Relaxed structures: I4/mmm Ca4Bi2O(001) on P42/mnm MgF2(100)

2 cells of Ca4Bi2O(001) on 3 of MgF2(100), with [010] along [010]; the film is strained by −2.9% and −3.9% in the plane and +2.0% along its normal. The learned potential PET-MAD placed the film on the substrate, for up to three pairs of terminations. DFT then relaxed up to 6 Å on each side of the interface, with the rest of the substrate held and the rest of the film rigid, and the same atoms of each slab alone.

The interface (12 Bi, 24 Ca, 48 F, 24 Mg and 6 O atoms), relaxed in r2SCAN+rVV10:
114
Lattice="0 4.5863 0 -9.08 0 0 0 0 56" pbc="T T F"
F -6.054 1.638 6.895
F -3.028 1.638 6.895
F -0.001 1.638 6.895
Mg -7.567 2.237 7.878
Mg -4.541 2.237 7.878
Mg -1.514 2.237 7.878
F -6.054 3.308 8.724
F -3.027 3.308 8.724
F 0 3.308 8.724
F -7.567 0.953 9.337
F -4.541 0.953 9.337
F -1.514 0.953 9.337
Mg -6.054 0.003 10.215
Mg -3.027 0.003 10.215
Mg -0.001 0.003 10.215
F -7.567 3.659 11.104
F -4.54 3.659 11.104
F -1.514 3.659 11.104
F -6.053 1.375 11.625
F -3.027 1.375 11.625
F 0 1.375 11.625
Mg -7.567 2.293 12.525
Mg -4.54 2.293 12.525
Mg -1.513 2.293 12.525
F -6.053 3.198 13.43
F -3.027 3.198 13.43
F 0 3.198 13.43
F -7.567 0.905 13.913
F -4.54 0.905 13.913
F -1.513 0.905 13.913
Mg -6.053 0 14.818
Mg -3.027 0 14.818
Mg 0 0 14.818
F -7.567 3.682 15.723
F -4.54 3.682 15.723
F -1.513 3.682 15.723
F -6.053 1.388 16.207
F -3.027 1.388 16.207
F 0 1.388 16.207
Mg -7.567 2.293 17.111
Mg -4.54 2.293 17.111
Mg -1.513 2.293 17.111
F -6.053 3.198 18.016
F -3.027 3.198 18.016
F 0 3.198 18.016
F -7.567 0.905 18.5
F -4.54 0.905 18.5
F -1.513 0.905 18.5
Mg -6.053 0 19.405
Mg -3.027 0 19.405
Mg 0 0 19.405
F -4.553 3.646 20.261
F -1.5 3.646 20.261
F -7.567 3.652 20.315
F -3.027 1.315 20.865
F -9.053 1.357 20.861
F -6.08 1.357 20.861
Mg -4.577 2.311 21.689
Mg -1.477 2.311 21.689
Mg -7.567 2.314 21.811
F -3.027 3.283 22.392
F -6.042 3.3 22.61
F -0.012 3.3 22.61
F -4.569 1.046 23.204
F -1.485 1.046 23.204
F -7.567 1.015 23.349
Mg -3.027 0.01 23.75
Mg -6.005 4.558 24.179
Mg -0.049 4.558 24.179
F -4.347 3.615 24.744
F -1.707 3.615 24.744
F -7.567 3.619 24.916
Ca -3.027 3.212 26.646
Ca -7.567 3.216 27.126
Bi -5.289 0.959 27.272
Bi -0.765 0.959 27.272
O -7.567 3.241 29.608
Ca -7.567 0.947 29.709
Ca -3.027 0.943 29.667
Ca -5.268 3.241 29.682
Ca -0.786 3.241 29.682
O -3.027 3.236 29.889
Bi -5.297 0.947 32.029
Bi -0.757 0.947 32.029
Ca -7.567 3.241 32.448
Ca -3.027 3.241 32.448
Ca -5.298 0.947 35.271
Ca -0.758 0.947 35.271
Bi -7.567 3.24 35.693
Bi -3.027 3.24 35.693
Ca -7.568 0.948 38.059
O -5.298 0.948 38.059
Ca -3.028 0.948 38.059
O -0.757 0.948 38.059
Ca -5.295 3.24 38.057
Ca -0.755 3.24 38.057
Bi -7.567 3.24 40.425
Bi -3.027 3.24 40.425
Ca -5.298 0.948 40.844
Ca -0.757 0.948 40.844
Ca -7.568 3.24 43.667
Ca -3.028 3.24 43.667
Bi -5.297 0.947 44.089
Bi -0.757 0.947 44.089
Ca -7.57 0.945 46.458
Ca -3.03 0.945 46.458
O -7.568 3.239 46.538
Ca -5.299 3.241 46.455
O -3.028 3.239 46.538
Ca -0.759 3.241 46.455
Bi -5.301 0.947 48.881
Bi -0.761 0.947 48.881
Ca -7.57 3.241 49.061
Ca -3.03 3.241 49.061

The strained slab of I4/mmm Ca4Bi2O(001) alone (12 Bi, 24 Ca and 6 O atoms), relaxed in r2SCAN+rVV10:
42
Lattice="0 4.5863 0 -9.08 0 0 0 0 35.84" pbc="T T F"
Ca -7.569 3.277 6.884
Ca -3.028 3.277 6.886
Bi -5.299 0.984 7.106
Bi -0.758 0.984 7.106
O -7.568 3.277 9.422
O -3.028 3.277 9.417
Ca -7.568 0.983 9.499
Ca -3.028 0.984 9.498
Ca -5.298 3.277 9.502
Ca -0.758 3.277 9.503
Bi -5.298 0.984 11.898
Bi -0.758 0.984 11.898
Ca -7.568 3.278 12.317
Ca -3.028 3.278 12.317
Ca -5.298 0.984 15.14
Ca -0.758 0.984 15.14
Bi -7.568 3.277 15.562
Bi -3.028 3.277 15.562
Ca -7.568 0.985 17.929
O -5.298 0.984 17.928
Ca -3.028 0.985 17.929
O -0.758 0.984 17.928
Ca -5.296 3.277 17.926
Ca -0.756 3.277 17.926
Bi -7.568 3.277 20.294
Bi -3.028 3.277 20.294
Ca -5.298 0.984 20.713
Ca -0.758 0.984 20.713
Ca -7.569 3.277 23.536
Ca -3.028 3.277 23.536
Bi -5.298 0.984 23.957
Bi -0.758 0.984 23.957
Ca -7.57 0.982 26.327
Ca -3.03 0.982 26.327
Ca -5.3 3.278 26.325
Ca -0.759 3.278 26.325
O -7.569 3.276 26.407
O -3.029 3.276 26.407
Bi -5.301 0.984 28.75
Bi -0.761 0.984 28.75
Ca -7.571 3.277 28.93
Ca -3.031 3.277 28.93
